Relaxed structures: amorphous Hf82Ta11Y7 oxide

A learned potential made each cell by melting and quenching, and DFT then relaxed it at 0 K.

A cell of the glass, with its volume free (Hf27O67Ta4Y2), relaxed in r2SCAN+rVV10:
100
Lattice="10.9854 0 0 0 10.9854 0 0 0 10.9854" pbc="T T T"
O 7.163 1.012 0.072
Hf 4.406 7.189 0.188
O 2.465 8.324 0.246
O 2.547 5.745 0.272
O 10.426 2.898 0.431
O 10.026 5.934 0.44
O 5.17 5.38 0.862
O 0.972 0.891 1.034
O 3.251 10.761 0.972
Hf 1.292 9.876 1.163
Hf 8.198 10.68 1.228
O 4.124 3.295 1.438
O 0.29 8.081 1.421
Hf 2.881 1.765 1.579
O 4.893 8.255 1.742
O 8.344 8.375 1.687
O 10.202 10.408 2
Hf 10.541 1.835 2.232
O 1.396 2.98 2.235
O 6.543 10.323 2.206
O 8.554 1.462 2.475
Hf 4.591 10.2 2.466
Hf 4.897 4.747 2.833
Hf 9.947 8.409 3.011
O 2.076 9.832 3.12
O 4.128 1.097 3.167
O 9.398 6.549 3.305
Y 6.582 8.046 3.348
O 6.104 3.151 3.396
O 3.613 6.165 3.542
O 9.973 3.519 3.558
O 6.414 5.866 3.587
O 0.474 1.411 4.059
Hf 8.026 2.699 4.055
O 3.334 3.477 4.084
Hf 1.369 3.311 4.174
O 0.94 5.235 4.207
O 8.43 8.956 4.233
O 4.937 9.354 4.18
O 0.665 7.795 4.329
Hf 9.914 5.414 4.743
Hf 4.807 2.265 4.825
Hf 2.342 6.5 4.922
Ta 1.469 9.472 4.852
O 10.616 10.075 5.065
O 8.225 4.391 5.211
O 9.111 1.714 5.521
O 6.685 1.904 5.472
O 5.196 4.401 5.628
Hf 6.756 5.72 5.686
O 6.162 7.586 5.672
O 2.786 8.402 5.732
O 1.869 0.164 5.838
O 4.353 0.46 5.82
Hf 10.899 1.049 6.05
O 8.824 6.863 6.09
O 0.811 2.959 6.165
Hf 8.89 9.076 6.192
Y 5.101 9.345 6.29
O 7.17 10.162 6.416
O 2.744 5.403 6.565
O 10.956 5.649 6.589
O 3.841 2.632 6.888
Hf 7.68 1.038 6.962
Ta 3.05 0.908 7.176
O 10.804 8.667 7.247
O 9.523 10.962 7.317
Hf 4.346 4.559 7.53
Hf 1.08 4.358 7.697
O 6.335 5.313 7.67
Hf 9.996 6.925 7.918
O 1.303 1.144 8.035
O 3.517 10.298 8.053
O 8.538 8.481 8.174
O 6.108 1.021 8.33
O 8.249 2.396 8.421
O 2.724 4.063 8.757
O 1.924 7.525 8.822
O 10.867 3.188 8.884
Hf 9.984 9.851 9.051
O 0.223 5.588 9.181
O 8.564 5.951 9.222
O 4.519 5.775 9.392
Ta 2.713 9.04 9.372
O 5.355 3.445 9.504
Ta 6.855 2.153 9.653
Hf 6.563 5.372 9.672
O 4.489 8.524 9.659
O 10.424 7.959 9.813
O 9.957 0.602 10.023
Hf 0.622 1.648 10.015
O 1.139 10.167 9.972
Hf 9.702 4.331 10.214
O 7.705 3.873 10.521
O 8.509 9.58 10.489
O 2.581 2.334 10.607
Hf 3.652 4.163 10.629
O 6.637 7.116 10.664
Hf 0.869 6.802 10.831
Hf 8.581 7.586 10.816

A cell of the glass, with its volume free (Hf27O66Ta3Y3), relaxed in r2SCAN+rVV10:
99
Lattice="10.7211 0 0 0 10.7211 0 0 0 10.7211" pbc="T T T"
O 7.835 3.326 0.022
O 1.891 6.064 0.23
Hf 7.494 9.702 0.516
Ta 0.61 4.796 0.607
O 8.95 8.305 0.65
O 6.036 8.371 0.736
Hf 10.613 9.605 0.897
O 9.016 0.24 1.004
O 2.143 3.435 1.029
O 1.821 8.814 0.976
Y 3.389 10.336 1.641
Hf 4.141 3.676 1.734
O 6.009 4.977 1.714
Hf 5.145 6.909 1.786
O 10.332 3.364 1.923
Y 8.164 2.054 2.038
Hf 2 7.13 2.075
O 1.058 0.232 2.228
O 0.255 5.873 2.2
O 5.922 2.629 2.338
O 3.4 5.576 2.307
O 3.751 8.188 2.323
Hf 1.278 2.212 2.59
O 3.392 1.927 2.66
O 7.694 9.122 2.842
O 10.448 8.764 2.937
O 5.106 0.002 3.061
O 8.29 6.145 3.15
O 9.565 1.146 3.681
O 8.233 3.619 3.671
Hf 9.973 4.726 3.717
O 5.544 6.53 3.749
O 1.355 3.943 3.82
O 4.51 3.927 3.825
Hf 6.507 4.652 3.801
Ta 8.911 7.816 3.824
O 7 1.198 3.984
Ta 5.042 1.785 3.974
O 1.996 6.912 4.084
Hf 6.643 9.972 4.343
Hf 0.18 10.517 4.335
O 1.511 1.4 4.443
Hf 2.878 5.079 4.538
O 10.119 6.501 4.773
O 7.49 8.105 5.206
O 5.082 9.071 5.15
O 1.763 9.462 5.245
O 10.119 3.58 5.4
O 9.862 8.908 5.378
O 4.282 0.83 5.461
Y 8.461 1.999 5.529
O 6.042 2.945 5.458
O 6.908 5.503 5.621
Hf 5.421 7.161 5.681
Hf 0.913 7.592 5.727
O 3.005 3.302 5.782
Hf 1.097 2.669 5.931
O 1.564 5.533 6.115
O 7.595 10.605 6.118
O 10.5 0.924 6.177
O 4.281 5.43 6.166
O 3.463 7.716 6.303
Hf 3.545 9.82 6.346
Hf 4.65 3.432 6.959
Hf 8.195 8.968 7.136
Hf 7.542 5.535 7.5
O 8.69 3.917 7.632
Hf 2.827 6.156 7.592
O 8.936 7.029 7.576
O 6.188 7.291 7.561
O 1.245 7.496 7.743
O 1.453 2.124 7.875
O 4.966 9.739 7.947
O 2.206 10.116 7.914
O 9.816 9.493 8.028
Hf 0.207 0.421 8.194
O 4.204 1.957 8.224
O 5.996 4.332 8.25
O 3.158 4.352 8.385
O 9.379 1.471 8.833
O 3.505 7.443 8.95
O 7.49 8.868 9.241
Hf 4.722 0.415 9.411
Hf 9.308 3.306 9.379
Hf 5.401 8.013 9.415
Hf 2.004 8.755 9.425
Hf 2.605 2.786 9.54
O 7.526 6.017 9.582
Hf 9.21 7.294 9.62
O 0.579 3.343 9.908
O 0.24 8.056 10.087
O 0.784 10.554 10.05
O 9.935 5.404 10.169
Hf 6.24 4.601 10.315
O 3.967 9.438 10.299
O 4.551 3.486 10.524
O 5.052 6.293 10.516
O 6.291 0.461 10.579
O 3.227 1.149 10.582

A cell of the glass, with its volume free (Hf27O67Ta4Y2), relaxed in r2SCAN+rVV10:
100
Lattice="10.6812 0 0 0 10.6812 0 0 0 10.6812" pbc="T T T"
Hf 4.839 2.457 0.092
O 10.092 7.954 0.073
Hf 4.272 6.16 0.242
O 6.529 1.162 0.252
Hf 4.191 9.349 0.319
O 10.324 4.21 0.412
O 1.464 2.195 0.534
O 5.546 4.616 0.643
O 1.155 6.207 0.576
O 0.615 10.564 0.656
O 9.363 1.449 0.811
O 8.025 5.701 0.773
Hf 9.601 9.582 1.247
Hf 9.9 6.169 1.288
O 3.358 7.671 1.336
O 3.017 4.94 1.447
O 5.896 7.036 1.36
O 7.492 3.345 1.57
Ta 7.702 1.523 1.845
O 4.157 2.58 1.875
O 5.056 9.574 2.143
Ta 1.204 1.05 2.223
O 8.775 7.86 2.239
O 7.857 10.172 2.164
Hf 6.693 5.101 2.344
Hf 2.151 6.617 2.517
O 2.659 10.635 2.542
Hf 6.745 8.383 2.645
O 0.282 7.124 2.873
O 6.237 1.347 3.037
O 10.506 10.592 3.012
O 9.327 5.184 3.108
O 1.624 2.515 3.298
Hf 3.461 3.657 3.349
O 4.928 5.226 3.534
O 8.88 1.854 3.613
O 7.167 6.597 3.735
Hf 3.84 9.55 3.862
O 2.212 5.214 3.972
O 6.964 3.934 4.097
O 2.796 7.818 4.132
Hf 9.357 7.011 4.305
O 5.536 8.516 4.333
Hf 9.041 3.713 4.508
O 8.238 8.8 4.677
Hf 9.438 0.016 4.768
Hf 6.283 2.023 4.808
O 4.426 2.737 4.77
O 5.078 0.181 5.217
Hf 6.05 5.626 5.348
O 10.613 8.992 5.274
O 7.595 0.379 5.499
O 2.747 10.294 5.533
O 8.432 5.496 5.649
O 0.197 6.359 5.551
Hf 2.255 6.306 5.683
O 10.527 3.432 5.901
Hf 6.604 9.324 5.868
O 7.98 2.75 5.988
O 0.235 0.737 6.065
O 4.172 5.917 6.33
O 6.427 7.292 6.517
Ta 1.114 9.591 6.605
O 5.821 4.08 6.773
O 2.115 4.531 6.848
Ta 4.044 0.419 6.895
O 2.029 7.92 6.996
Hf 1.165 2.54 7.097
O 3.294 2.255 7.161
Y 10.006 5.189 7.238
O 4.914 9.398 7.34
O 5.849 1.136 7.699
Hf 7.161 2.796 7.745
Hf 3.951 4.378 7.834
O 7.578 9.283 7.81
O 2.439 10.646 7.901
O 0.09 9.364 8.195
Hf 5.784 7.781 8.423
O 10.385 6.785 8.51
O 0.435 1.443 8.735
O 0.56 3.8 8.713
O 8.381 1.557 8.808
O 8.501 4.106 8.761
Hf 9.155 8.298 8.943
O 5.327 5.788 8.971
O 7.584 6.956 9.092
Hf 7.065 0.064 9.246
O 6.003 3.354 9.293
O 2.785 5.585 9.346
Y 1.63 7.539 9.322
O 3.345 3.244 9.624
O 4.083 7.771 9.601
Hf 7.068 5.102 9.849
Hf 1.877 0.544 9.866
Hf 9.826 2.605 9.866
O 5.941 9.257 9.961
O 2.31 9.343 10.228
O 8.602 9.86 10.181
O 3.897 0.65 10.35
Hf 1.679 4.276 10.545

A cell of the glass, with its volume free (Hf27O67Ta4Y2), relaxed in r2SCAN+rVV10:
100
Lattice="10.812 0 0 0 10.812 0 0 0 10.812" pbc="T T T"
O 4.233 2.271 0.212
O 6.645 3.037 0.227
O 3.244 7.81 0.353
Hf 2.983 5.902 0.747
Hf 7.025 7.528 0.863
Hf 7.977 4.571 1.004
O 1.125 4.896 1.049
Hf 0.113 3.156 1.083
O 8.856 6.565 1.134
Ta 3.735 9.472 1.164
O 7.647 0.941 1.266
O 10.383 8.83 1.28
O 2.189 10.744 1.325
Hf 10.742 6.42 1.662
O 5.106 10.718 1.665
O 1.848 2.355 1.763
O 7.762 9.101 1.814
Hf 5.83 1.773 1.881
O 6.648 5.782 2.004
Hf 9.237 10.494 1.962
O 5.219 8.161 2.114
O 9.694 4.484 2.185
O 4.137 5.593 2.357
O 10.113 1.843 2.532
O 1.806 6.915 2.53
O 7.302 3.273 2.662
O 2.878 9.114 2.944
O 4.715 3.044 3.065
O 0.242 10.224 3.147
Hf 1.457 0.986 3.162
Hf 5.751 4.716 3.53
Hf 3.817 7.29 3.51
O 10.296 7.103 3.599
Y 6.445 9.543 3.596
O 6.016 0.92 3.75
Hf 1.049 8.47 3.821
Hf 9.004 3.142 3.862
O 8.538 10.506 3.855
O 7.793 4.991 4.373
O 2.962 0.844 4.484
O 7.673 7.835 4.625
Ta 8.862 6.503 4.749
Hf 4.69 1.916 4.849
O 10.326 4.322 4.762
O 4.466 5.737 4.794
O 4.901 8.505 4.817
O 0.434 1.391 4.946
O 2.42 7.731 5.12
Hf 9.518 0.116 5.528
O 8.43 1.974 5.453
O 5.786 3.61 5.492
O 0.023 9.128 5.523
O 3 2.994 5.764
Hf 1.932 1.384 6.445
Hf 3.603 4.819 6.45
O 5.574 1.239 6.506
O 9.478 6.319 6.493
Hf 3.886 8.415 6.536
Hf 10.696 4.323 6.71
O 2.755 10.195 6.755
O 1.675 5.34 6.897
Hf 7.002 2.8 6.966
O 8.407 10.058 6.961
O 0.164 0.278 7.139
O 8.677 3.978 7.097
O 4.404 6.567 7.341
Hf 0.933 9.21 7.335
O 0.553 2.643 7.457
O 5.401 9.243 7.612
O 7.255 7.169 7.817
O 2.331 7.901 7.934
O 4.122 3.812 8.023
O 6.532 4.598 8.224
Hf 8.426 5.598 8.282
Hf 7.326 9.144 8.347
Y 4.734 0.359 8.393
O 10.557 7.964 8.377
O 2.708 1.356 8.502
O 8.71 1.712 8.47
O 10.392 5.173 8.657
Hf 1.251 6.35 8.74
O 6.242 2.122 8.812
Hf 10.596 1.236 8.879
Hf 5.623 6.464 8.921
O 0.741 10.149 9.354
O 6.843 10.715 9.572
Hf 5.055 3.576 9.699
O 2.511 5.292 9.707
O 8.533 8.535 9.942
O 5.965 8.064 10.037
O 7.497 5.795 10.146
Ta 7.76 1.5 10.17
O 0.832 2.24 10.225
Ta 10.365 8.842 10.191
O 3.727 10.381 10.229
O 4.873 5.403 10.513
O 9.517 0.251 10.553
Hf 2.568 1.248 10.641
O 0.557 7.158 10.593
O 9.131 3.076 10.791

A cell of the glass, with its volume free (Hf27O66Ta3Y3), relaxed in r2SCAN+rVV10:
99
Lattice="10.7105 0 0 0 10.7105 0 0 0 10.7105" pbc="T T T"
O 1.465 6.233 0.042
O 2.59 9.009 0.014
Hf 6.415 3.305 0.151
Hf 9.507 1.579 0.32
Hf 3.289 5.215 0.325
Hf 6.95 9.848 0.371
O 9.339 5.829 0.537
O 6.847 7.723 0.688
O 0.244 2.965 1.008
O 0.224 0.191 1.148
O 4.051 6.955 1.117
O 8.1 2.881 1.192
Hf 4.267 1.045 1.329
O 5.084 9.867 1.256
O 5.631 4.871 1.607
O 8.123 0.169 1.71
Ta 3.393 8.687 1.766
O 5.587 2.436 2.04
O 2.875 4.388 2.1
Hf 5.852 6.785 2.175
Y 9.795 9.462 2.3
O 2.964 10.481 2.423
Hf 9.253 5.804 2.488
O 1.921 8.064 2.649
Hf 1.32 3.088 2.758
O 0.11 4.722 2.928
O 3.23 2.105 3.065
O 10.171 7.4 3.149
Y 7.635 2.069 3.242
O 7.602 6.737 3.195
O 4.718 8.176 3.2
Hf 4.636 3.875 3.251
O 10.185 2.182 3.609
O 8.331 4.427 3.853
O 5.348 5.818 4.072
O 0.064 9.732 4.131
O 5.282 10.652 4.316
Hf 3.297 0.386 4.4
O 8.288 0.225 4.504
O 6.038 3.015 4.507
Hf 1.051 7.749 4.454
O 1.382 3.556 4.733
Hf 10.081 4.039 4.899
O 2.748 6.625 5.014
O 3.88 4.059 5.112
Hf 7.103 5.946 5.107
Hf 10.201 0.761 5.176
Hf 4.385 7.769 5.175
O 2.803 9.198 5.205
O 6.749 7.924 5.321
O 0.413 5.815 5.405
O 1.505 0.676 5.46
Hf 6.771 10.127 5.574
O 3.784 1.623 5.833
O 9.439 2.596 6.129
Hf 2.283 4.802 6.148
O 8.83 5.454 6.212
Ta 5.063 2.869 6.281
O 0.52 8.248 6.347
O 6.427 1.398 6.472
O 5.095 9.318 6.638
O 6.425 4.528 6.803
O 4.804 6.736 6.885
Hf 1.577 9.963 6.948
O 10.292 10.552 6.961
Hf 10.288 6.633 7.147
O 1.457 3.427 7.38
O 3.88 4.18 7.516
O 7.61 10.177 7.459
O 1.464 6.196 7.824
Y 8.504 3.744 7.854
O 3.031 8.73 7.974
O 4.648 1.939 8.134
O 9.009 7.862 8.13
Ta 4.917 8.317 8.216
O 2.117 0.661 8.338
Hf 5.407 5.332 8.443
Hf 6.336 0.875 8.51
Hf 2.783 2.628 8.628
Hf 9.283 9.875 8.62
O 6.466 7.192 8.66
O 9.709 5.52 8.79
O 7.028 2.696 8.972
O 0.672 9.065 8.951
O 3.918 6.657 9.307
Hf 1.977 7.493 9.263
O 5.684 9.675 9.327
O 10.446 0.672 9.472
O 9.648 3.075 9.588
O 7.066 5.065 9.743
O 8.006 0.407 9.789
Hf 8.185 6.9 9.8
O 2.013 3.95 9.982
O 4.618 4.069 9.996
Hf 1.463 10.686 10.2
Hf 0.087 4.524 10.311
O 8.813 8.823 10.504
O 5.747 1.271 10.604
O 2.852 1.427 10.69

A cell of the glass, with its volume free (Hf27O67Ta4Y2), relaxed in r2SCAN+rVV10:
100
Lattice="10.8969 0 0 0 10.8969 0 0 0 10.8969" pbc="T T T"
Hf 3.405 0.002 0.045
O 0.766 3.653 0.01
O 7.086 0.038 0.256
O 7.648 8.505 0.252
O 0.95 6.548 0.375
O 1.881 1.234 0.582
Hf 4.096 6.401 0.591
Hf 8.129 1.759 0.827
O 5.886 5.206 0.792
O 2.13 9.506 0.931
O 10.55 8.756 1.106
O 4.079 3.366 1.349
Ta 6.1 9.534 1.289
O 5.333 7.814 1.387
O 9.239 0.184 1.56
O 6.58 2.766 1.575
Hf 10.04 6.873 1.6
O 4.595 10.613 1.634
O 9.04 3.428 1.809
O 8.071 6.192 1.829
Hf 0.632 10.63 1.805
Hf 0.158 3.475 1.902
O 3.098 5.768 2.294
Hf 7.295 4.473 2.442
O 0.162 5.379 2.526
O 0.264 1.646 2.702
O 7.04 9.805 2.892
Ta 3.777 3.969 3.031
O 2.079 10.749 3.249
O 1.788 3.637 3.267
O 5.53 4.721 3.522
O 10.561 9.978 3.585
Hf 8.709 10.729 3.633
O 9.791 7.181 3.804
O 3.742 2.182 3.881
Hf 1.576 5.892 4.016
Hf 1.753 1.65 4.161
O 8.237 4.38 4.197
O 8.606 1.568 4.45
O 1.518 7.837 4.471
O 4.882 7.816 4.549
Y 3.306 9.317 4.529
O 3.325 5.243 4.794
O 6.081 2.295 4.906
O 5.172 10.535 5.057
Hf 9.032 5.945 5.212
Hf 5.214 5.99 5.22
Hf 10.544 8.69 5.172
O 8.618 9.526 5.231
O 7.229 6.8 5.282
O 0.316 5.204 5.4
Ta 4.647 1.395 5.606
O 0.651 2.322 5.639
O 2.751 0.458 5.66
Hf 7.774 2.92 5.663
Y 6.547 8.895 5.71
O 3.587 2.902 6.346
O 6.36 4.585 6.366
O 9.843 7.27 6.558
O 0.466 9.781 6.597
O 9.113 4.221 6.729
Hf 0.318 3.757 6.894
O 3.333 9.012 6.892
O 4.942 6.793 7.154
Hf 2.066 10.475 7.37
O 4.961 1.131 7.543
O 7.658 2.066 7.465
O 5.974 9.446 7.781
Hf 6.21 5.52 8.119
O 10.486 2.322 8.168
O 1.909 4.01 8.241
Hf 3.599 2.7 8.25
O 2.081 1.315 8.541
O 7.794 6.798 8.506
Hf 9.8 6.837 8.552
Hf 4.396 8.381 8.586
Hf 8.679 3.133 8.781
O 5.011 4.012 8.841
O 10.422 4.87 8.791
O 1.133 6.861 8.752
O 8.242 10.585 8.904
Hf 6.359 0.241 8.982
O 2.54 9.762 9.25
O 10.247 8.606 9.362
O 7.414 4.597 9.673
O 5.491 6.815 9.703
Ta 1.378 5.246 9.777
Hf 0.592 1.731 9.895
O 7.066 2.148 9.943
O 4.426 1.672 10.071
O 5.073 9.821 10.073
O 3.202 7.646 10.228
O 3.143 4.97 10.34
Hf 1.229 8.429 10.344
O 9.546 2.207 10.434
Hf 9.073 9.855 10.505
O 0.054 10.784 10.451
O 9.352 6.442 10.629
Hf 5.521 3.327 10.719
Hf 7.314 6.531 10.745
